Relaxed structures: P-4m2 AlInP2(001) [zincblende (100)] on Pm-3m BaSnO3(100)

2 cells of AlInP2(001) on 2 of BaSnO3(100), with [110] along [011]; the film is strained by +3.1% and +3.1% in the plane and −3.5% along its normal. The learned potential PET-MAD placed the film on the substrate, for up to three pairs of terminations. DFT then relaxed up to 6 Å on each side of the interface, with the rest of the substrate held and the rest of the film rigid, and the same atoms of each slab alone.

The interface (8 Al, 10 Ba, 8 In, 30 O, 16 P and 10 Sn atoms), relaxed in r2SCAN+rVV10:
82
Lattice="4.1233 4.1233 0 -4.1233 4.1233 0 0 0 53.76" pbc="T T F"
O 2.059 2.06 6.637
O 2.059 6.183 6.637
Ba -4.122 4.122 6.761
Ba 0.001 4.122 6.761
O 0 2.06 8.697
O -2.061 4.122 8.697
O 2.062 4.122 8.697
Sn -2.063 6.183 8.676
O 0 6.183 8.697
Sn 2.061 6.183 8.676
O -2.063 2.062 10.746
O 2.061 2.062 10.746
Ba -0.003 4.12 10.775
Ba 4.121 4.12 10.775
Sn -2.062 2.062 12.81
O 0 2.062 12.81
Sn 2.062 2.062 12.81
O -2.062 4.123 12.81
O 2.062 4.123 12.81
O 0 6.185 12.81
Ba 0 0 14.871
O -2.062 2.062 14.871
O 2.062 2.062 14.871
Ba 0 4.123 14.871
Sn -2.062 2.062 16.933
O 0 2.062 16.933
Sn 2.062 2.062 16.933
O -2.062 4.123 16.933
O 2.062 4.123 16.933
O 0 6.185 16.933
Ba 0 0 18.994
O -2.062 2.062 18.994
O 2.062 2.062 18.994
Ba 0 4.123 18.994
O 2.105 4.123 20.997
Sn -2.06 2.062 21.057
O 0 2.103 21.054
O -2.093 4.123 21.071
O 0 6.144 21.054
Sn -2.06 6.185 21.057
O 2.042 2.149 23.13
Ba 0.059 4.124 23.069
Ba 4.102 4.124 23.061
O 2.042 6.098 23.13
O -1.801 4.124 24.834
Sn -2.107 2.176 25.201
O 1.822 4.124 25.215
Sn -2.107 6.072 25.201
O -0.023 1.587 25.282
O -0.023 6.661 25.282
In 3.336 4.124 26.778
P -1.721 2.18 27.803
P -1.72 6.069 27.803
Al 0.364 2.169 29.042
Al 0.364 6.08 29.043
P -3.78 4.125 30.238
P 0.358 4.125 30.391
In -1.756 4.125 31.809
In 2.459 4.125 31.819
P -1.708 2.063 33.316
P -1.708 6.187 33.316
Al 0.354 2.065 34.562
Al 0.354 6.189 34.562
P -3.772 4.126 35.808
P 0.351 4.126 35.808
In -1.711 4.126 37.308
In 2.412 4.126 37.308
P -1.708 2.063 38.807
P -1.708 6.187 38.807
Al 0.354 2.065 40.053
Al 0.354 6.189 40.053
P -3.772 4.126 41.299
P 0.351 4.126 41.299
In -1.711 4.126 42.799
In 2.412 4.126 42.799
P -1.708 2.078 44.294
P -1.708 6.174 44.297
Al 0.353 2.066 45.565
Al 0.355 6.19 45.566
P -4.071 4.129 46.879
P 0.653 4.128 46.884
In -1.708 4.118 47.137

The strained slab of P-4m2 AlInP2(001) [zincblende (100)] alone (8 Al, 8 In and 16 P atoms), relaxed in r2SCAN+rVV10:
32
Lattice="4.1233 4.1233 0 -4.1233 4.1233 0 0 0 33.6" pbc="T T F"
In 2.425 4.131 6.927
P -1.697 2.37 7.221
P -1.697 5.892 7.221
Al 0.364 2.069 8.534
Al 0.364 6.193 8.535
P -3.772 4.131 9.804
P 0.373 4.131 9.803
In -1.699 4.129 11.298
In 2.423 4.129 11.313
P -1.7 2.067 12.807
P -1.7 6.191 12.807
Al 0.362 2.069 14.054
Al 0.362 6.192 14.054
P -3.764 4.13 15.3
P 0.359 4.13 15.3
In -1.703 4.13 16.8
In 2.42 4.13 16.8
P -1.7 2.067 18.299
P -1.7 6.191 18.299
Al 0.362 2.069 19.545
Al 0.362 6.192 19.545
P -3.764 4.13 20.791
P 0.359 4.13 20.791
In -1.703 4.13 22.291
In 2.42 4.13 22.291
P -1.7 2.082 23.786
P -1.7 6.178 23.788
Al 0.361 2.07 25.057
Al 0.363 6.194 25.058
P -4.062 4.133 26.371
P 0.661 4.132 26.375
In -1.7 4.122 26.629

The interface (8 Al, 10 Ba, 8 In, 30 O, 16 P and 10 Sn atoms), relaxed in r2SCAN+rVV10:
82
Lattice="4.1233 4.1233 0 -4.1233 4.1233 0 0 0 56" pbc="T T F"
O -0.001 2.059 7.57
Sn 2.06 2.06 7.588
O -2.059 4.122 7.57
O 2.064 4.122 7.57
O -0.001 6.182 7.57
Sn 2.06 6.184 7.588
Ba -0.002 4.12 9.561
O -2.062 6.184 9.614
O 2.062 6.184 9.614
Ba -0.002 8.243 9.561
O 0.001 2.061 11.671
O -2.059 4.122 11.671
O 2.064 4.122 11.671
Sn -2.061 6.183 11.676
O 0.001 6.184 11.671
Sn 2.062 6.183 11.676
Ba 0 0 13.731
O -2.062 2.062 13.731
O 2.062 2.062 13.731
Ba 0 4.123 13.731
Sn -2.062 2.062 15.793
O 0 2.062 15.793
Sn 2.062 2.062 15.793
O -2.062 4.123 15.793
O 2.062 4.123 15.793
O 0 6.185 15.793
Ba 0 0 17.854
O -2.062 2.062 17.854
O 2.062 2.062 17.854
Ba 0 4.123 17.854
Sn -2.062 2.062 19.916
O 0 2.062 19.916
Sn 2.062 2.062 19.916
O -2.062 4.123 19.916
O 2.062 4.123 19.916
O 0 6.185 19.916
Ba -0.001 0 21.963
O -2.059 2.062 21.959
O 2.058 2.062 21.992
Ba -0.001 4.123 21.963
O -2.062 4.099 24.028
O 2.056 4.148 24.029
O 0.024 6.188 24.044
Sn 2.059 6.185 24.026
O -0.028 2.059 24.056
Sn 2.06 2.062 24.053
Ba -0.009 4.125 26.024
Ba 4.115 4.123 26.024
O -2.051 6.184 26.025
O 2.056 6.186 26.186
In 2.04 6.185 28.354
P 2.027 3.852 29.035
P -2.096 4.396 29.035
Al -0.034 4.126 30.347
Al 4.089 4.122 30.347
P -0.043 2.062 31.597
P -0.026 6.185 31.6
In 2.026 2.061 33.09
In 2.028 6.185 33.102
P -2.096 4.123 34.6
P 2.027 4.123 34.6
Al -0.034 4.125 35.846
Al 4.089 4.125 35.846
P -0.037 2.062 37.092
P -0.036 6.186 37.092
In 2.025 2.062 38.592
In 2.025 6.185 38.592
P -2.096 4.123 40.091
P 2.027 4.123 40.091
Al -0.034 4.125 41.338
Al 4.089 4.125 41.338
P -0.037 2.062 42.584
P -0.036 6.186 42.584
In 2.025 2.062 44.083
In 2.025 6.185 44.083
P -2.095 4.138 45.579
P 2.028 4.111 45.581
Al -0.035 4.126 46.849
Al 4.09 4.126 46.85
P -0.335 2.066 48.163
P 0.265 6.188 48.168
In 2.027 2.055 48.421
